Relaxed structures: F-43m AlAs(110) on Cmcm InBr(110)

4 cells of AlAs(110) on 3 of InBr(110), with [1-10] along [1-12]; the film is strained by −0.5% and −1.9% in the plane and +0.8% along its normal. The learned potential PET-MAD placed the film on the substrate, for up to three pairs of terminations. DFT then relaxed up to 6 Å on each side of the interface, with the rest of the substrate held and the rest of the film rigid, and the same atoms of each slab alone.

The interface (36 Al, 36 As, 36 Br and 36 In atoms), relaxed in r2SCAN+rVV10:
144
Lattice="4.5398 6.509 0 -9.0797 6.509 0 0 0 56" pbc="T T F"
Br -3.417 2.601 6.719
Br 1.123 2.601 6.719
Br -3.417 9.11 6.719
In -7.952 6.478 7.856
In -3.412 6.478 7.856
In 1.128 6.478 7.856
In -1.134 3.89 8.374
In -5.674 10.399 8.374
In -1.134 10.399 8.374
Br -1.141 1.107 9.642
Br -5.681 7.616 9.642
Br -1.141 7.616 9.642
Br -3.414 4.267 10.931
Br 1.125 4.267 10.931
Br -3.414 10.776 10.931
In -7.945 7.985 11.992
In -3.405 7.985 11.992
In 1.135 7.985 11.992
In -5.675 5.611 12.866
In -1.135 5.611 12.866
In 3.405 5.611 12.866
Br -1.135 2.81 13.898
Br -5.675 9.319 13.898
Br -1.135 9.319 13.898
Br -7.945 5.832 15.182
Br -3.405 5.832 15.182
Br 1.135 5.832 15.182
In -3.405 3.031 16.214
In 1.135 3.031 16.214
In -3.405 9.54 16.214
In -5.675 7.166 17.088
In -1.135 7.166 17.088
In 3.405 7.166 17.088
Br -5.675 4.365 18.12
Br -1.135 4.365 18.12
Br -5.675 10.874 18.12
Br -7.945 7.387 19.404
Br -3.405 7.387 19.404
Br 1.135 7.387 19.404
In -3.405 4.586 20.436
In 1.135 4.586 20.436
In -3.405 11.095 20.436
In -1.135 2.212 21.31
In -5.675 8.721 21.31
In -1.135 8.721 21.31
Br -5.675 5.92 22.342
Br -1.135 5.92 22.342
Br 3.405 5.92 22.342
Br 1.135 2.433 23.626
Br -3.405 8.942 23.626
Br 1.135 8.942 23.626
In -7.945 6.141 24.658
In -3.405 6.141 24.658
In 1.135 6.141 24.658
In -1.135 3.767 25.532
In -5.675 10.276 25.532
In -1.135 10.276 25.532
Br -5.55 7.455 26.539
Br -1.324 0.967 26.624
Br -1.146 7.506 26.576
Br 1.142 3.923 27.654
Br -3.302 10.592 27.871
Br -3.449 4.178 28.047
In -8.112 7.532 28.384
In -3.319 7.492 28.675
In -5.981 5.614 29.808
In -0.653 5.736 29.874
In 1.225 8.387 29.884
In -5.632 9.371 30.194
Br 0.554 2.713 30.994
Br 3.098 5.776 30.962
Br -1.566 9.211 30.977
As -7.138 5.818 32.727
As -2.61 2.534 32.756
As -0.319 5.816 32.809
As -4.797 9.016 32.876
Al 1.979 6.6 32.994
Al -0.388 3.412 33.1
Al -2.552 9.926 33.101
Al -5.037 6.698 33.424
As 0.894 2.471 34.946
Al -3.606 3.224 34.87
As 3.18 5.733 34.931
Al -8.148 6.54 34.87
Al -1.308 6.561 34.891
Al -5.903 9.807 34.919
As -3.576 5.674 35.002
As -1.366 8.989 34.984
As -2.502 2.473 36.944
As -7.051 5.743 36.936
As -0.229 5.733 36.947
Al -0.211 3.287 36.968
Al -4.752 6.539 36.986
Al 2.067 6.542 36.962
As -4.779 8.985 36.95
Al -2.49 9.81 36.982
As 0.913 2.47 38.98
Al -3.609 3.284 38.981
As -3.627 5.725 38.98
As 3.183 5.725 38.98
Al -8.149 6.538 38.981
Al -1.339 6.538 38.981
As -1.357 8.979 38.98
Al -5.879 9.793 38.981
As -2.492 2.47 41.001
Al -0.204 3.284 41.001
As -7.032 5.725 41.001
As -0.222 5.725 41.001
Al -4.744 6.538 41.001
Al 2.066 6.538 41.001
As -4.762 8.979 41.001
Al -2.474 9.793 41.001
As 0.913 2.47 43.021
Al -3.609 3.284 43.021
As -3.627 5.725 43.021
As 3.183 5.725 43.021
Al -8.149 6.538 43.021
Al -1.339 6.538 43.021
As -1.357 8.979 43.021
Al -5.879 9.793 43.021
Al -0.217 3.297 45.015
Al -4.757 6.551 45.015
Al 2.053 6.551 45.015
Al -2.487 9.806 45.015
As -2.515 2.489 45.062
As -7.054 5.744 45.062
As -0.245 5.744 45.062
As -4.785 8.998 45.062
As 0.917 2.467 47.027
As -3.622 5.721 47.027
As 3.187 5.721 47.027
As -1.353 8.976 47.027
Al -3.597 3.276 47.155
Al -8.137 6.53 47.155
Al -1.328 6.53 47.155
Al -5.867 9.785 47.155
Al -0.564 3.538 48.604
Al -5.103 6.793 48.604
Al 1.706 6.793 48.604
Al -2.834 10.047 48.604
As -2.644 2.575 49.304
As -7.184 5.829 49.304
As -0.374 5.829 49.304
As -4.914 9.083 49.304

The strained slab of F-43m AlAs(110) alone (36 Al and 36 As atoms), relaxed in r2SCAN+rVV10:
72
Lattice="4.5398 6.509 0 -9.0797 6.509 0 0 0 30.24" pbc="T T F"
As -2.642 2.573 6.803
As -7.182 5.827 6.802
As -0.372 5.827 6.803
As -4.912 9.081 6.802
Al -0.55 3.529 7.494
Al -5.09 6.783 7.494
Al 1.719 6.783 7.494
Al -2.821 10.037 7.494
Al -3.594 3.27 8.962
Al -8.134 6.524 8.962
Al -1.324 6.525 8.962
Al -5.864 9.779 8.962
As 0.918 2.462 9.081
As -3.621 5.717 9.081
As 3.188 5.717 9.081
As -1.351 8.972 9.081
As -2.514 2.485 11.053
Al -0.213 3.292 11.101
As -7.054 5.74 11.053
As -0.244 5.74 11.053
Al -4.753 6.546 11.101
Al 2.057 6.546 11.101
As -4.784 8.995 11.053
Al -2.483 9.801 11.101
As 0.914 2.468 13.098
Al -3.608 3.282 13.098
As -3.626 5.723 13.098
As 3.183 5.723 13.098
Al -8.148 6.537 13.098
Al -1.339 6.537 13.098
As -1.356 8.977 13.098
Al -5.878 9.791 13.098
As -2.491 2.468 15.119
Al -0.204 3.282 15.119
As -7.031 5.723 15.119
As -0.221 5.723 15.119
Al -4.743 6.537 15.119
Al 2.066 6.537 15.119
As -4.761 8.977 15.119
Al -2.473 9.791 15.119
As 0.914 2.468 17.139
Al -3.608 3.282 17.139
As -3.626 5.723 17.139
As 3.183 5.723 17.139
Al -8.148 6.537 17.139
Al -1.339 6.537 17.139
As -1.356 8.977 17.139
Al -5.878 9.791 17.139
Al -0.217 3.295 19.133
Al -4.757 6.55 19.133
Al 2.053 6.55 19.133
Al -2.487 9.804 19.133
As -2.514 2.488 19.179
As -7.054 5.742 19.179
As -0.244 5.742 19.179
As -4.784 8.996 19.179
As 0.918 2.465 21.145
As -3.622 5.72 21.145
As 3.188 5.72 21.145
As -1.352 8.974 21.145
Al -3.597 3.274 21.273
Al -8.137 6.528 21.273
Al -1.327 6.528 21.273
Al -5.867 9.783 21.273
Al -0.563 3.536 22.721
Al -5.103 6.791 22.721
Al 1.707 6.791 22.721
Al -2.833 10.045 22.721
As -2.644 2.573 23.422
As -7.183 5.827 23.422
As -0.374 5.827 23.422
As -4.913 9.082 23.422

The interface (36 Al, 36 As, 36 Br and 36 In atoms), relaxed in r2SCAN+rVV10:
144
Lattice="4.5398 6.509 0 -9.0797 6.509 0 0 0 56" pbc="T T F"
In -1.139 2.464 6.576
In -5.679 8.973 6.576
In -1.139 8.973 6.576
Br -5.68 6.161 7.442
Br -1.14 6.161 7.442
Br 3.4 6.161 7.442
Br -3.407 2.763 8.637
Br 1.133 2.763 8.637
Br -3.407 9.272 8.637
In -7.931 6.324 9.574
In -3.391 6.324 9.574
In 1.149 6.324 9.574
In -1.125 4.05 10.812
In -5.665 10.559 10.812
In -1.125 10.559 10.812
Br -1.135 1.255 11.718
Br -5.675 7.764 11.718
Br -1.135 7.764 11.718
Br -3.405 4.277 13.002
Br 1.135 4.277 13.002
Br -3.405 10.786 13.002
In -7.945 7.985 14.034
In -3.405 7.985 14.034
In 1.135 7.985 14.034
In -5.675 5.611 14.908
In -1.135 5.611 14.908
In 3.405 5.611 14.908
Br -1.135 2.81 15.94
Br -5.675 9.319 15.94
Br -1.135 9.319 15.94
Br -7.945 5.832 17.224
Br -3.405 5.832 17.224
Br 1.135 5.832 17.224
In -3.405 3.031 18.256
In 1.135 3.031 18.256
In -3.405 9.54 18.256
In -5.675 7.166 19.13
In -1.135 7.166 19.13
In 3.405 7.166 19.13
Br -5.675 4.365 20.162
Br -1.135 4.365 20.162
Br -5.675 10.874 20.162
Br -7.945 7.387 21.446
Br -3.405 7.387 21.446
Br 1.135 7.387 21.446
In -3.405 4.586 22.478
In 1.135 4.586 22.478
In -3.405 11.095 22.478
In -1.135 2.212 23.352
In -5.675 8.721 23.352
In -1.135 8.721 23.352
Br -5.675 5.92 24.383
Br -1.135 5.92 24.383
Br 3.405 5.92 24.383
Br -3.4 2.442 25.611
Br 0.992 2.477 25.727
Br -3.301 9.005 25.723
In -7.883 6.112 26.569
In 0.996 6.238 26.738
In -3.302 6.2 26.834
In -5.774 10.402 27.441
In -1.116 3.615 27.832
In -0.97 10.145 27.767
Br -1.13 7.389 28.643
Br -0.911 0.844 28.807
Br -5.879 7.473 28.968
Br -3.478 10.584 29.587
Br 1.166 4.24 29.671
In -7.915 6.707 30.63
Br -3.35 3.233 30.887
In -0.145 5.662 31.67
In -4.67 9.045 31.832
Al -4.405 3.906 32.883
As 2.383 6.218 32.897
As -4.366 6.37 32.863
As -2.127 9.439 32.945
As 0.161 3.121 32.983
Al 0.067 0.698 33.122
Al -2.048 7.023 33.213
Al 2.46 3.817 33.295
As -3.235 3.011 34.93
As -7.72 6.228 34.986
Al -5.386 7.013 35.016
Al 1.409 7.049 35.01
Al -3.105 10.263 35.044
Al -0.9 3.763 35.077
As -0.875 6.201 35.17
As -5.399 9.453 35.2
Al 0.273 0.509 37.07
As 0.215 2.949 37.098
Al -4.259 3.765 37.051
Al 2.491 3.812 37.133
As -4.321 6.207 37.078
As 2.504 6.257 37.07
Al -2.042 7.059 37.122
As -2.021 9.499 37.099
As -3.171 2.971 39.112
Al -0.883 3.784 39.112
As -7.711 6.225 39.112
As -0.901 6.225 39.112
Al -5.423 7.039 39.112
Al 1.387 7.039 39.112
As -5.441 9.479 39.112
Al -3.153 10.293 39.112
Al 0.252 0.53 41.132
As 0.234 2.971 41.132
Al -4.288 3.784 41.132
Al 2.522 3.784 41.132
As -4.306 6.225 41.132
As 2.504 6.225 41.132
Al -2.018 7.039 41.132
As -2.036 9.479 41.132
As -3.171 2.971 43.152
Al -0.883 3.784 43.152
As -7.711 6.225 43.152
As -0.901 6.225 43.152
Al -5.423 7.039 43.152
Al 1.387 7.039 43.152
As -5.441 9.479 43.152
Al -3.153 10.293 43.152
Al 0.238 0.543 45.146
Al -4.301 3.797 45.146
Al 2.508 3.797 45.146
Al -2.032 7.052 45.146
As 0.211 2.99 45.193
As -4.329 6.244 45.193
As 2.481 6.244 45.193
As -2.059 9.499 45.193
As -3.167 2.967 47.158
As -7.707 6.222 47.158
As -0.897 6.222 47.158
As -5.437 9.476 47.158
Al -0.872 3.776 47.286
Al -5.412 7.031 47.286
Al 1.398 7.031 47.286
Al -3.142 10.285 47.286
Al -0.108 0.784 48.735
Al -4.648 4.038 48.735
Al 2.162 4.038 48.735
Al -2.378 7.293 48.735
As 0.082 3.075 49.436
As -4.458 6.329 49.436
As 2.352 6.329 49.436
As -2.188 9.584 49.436
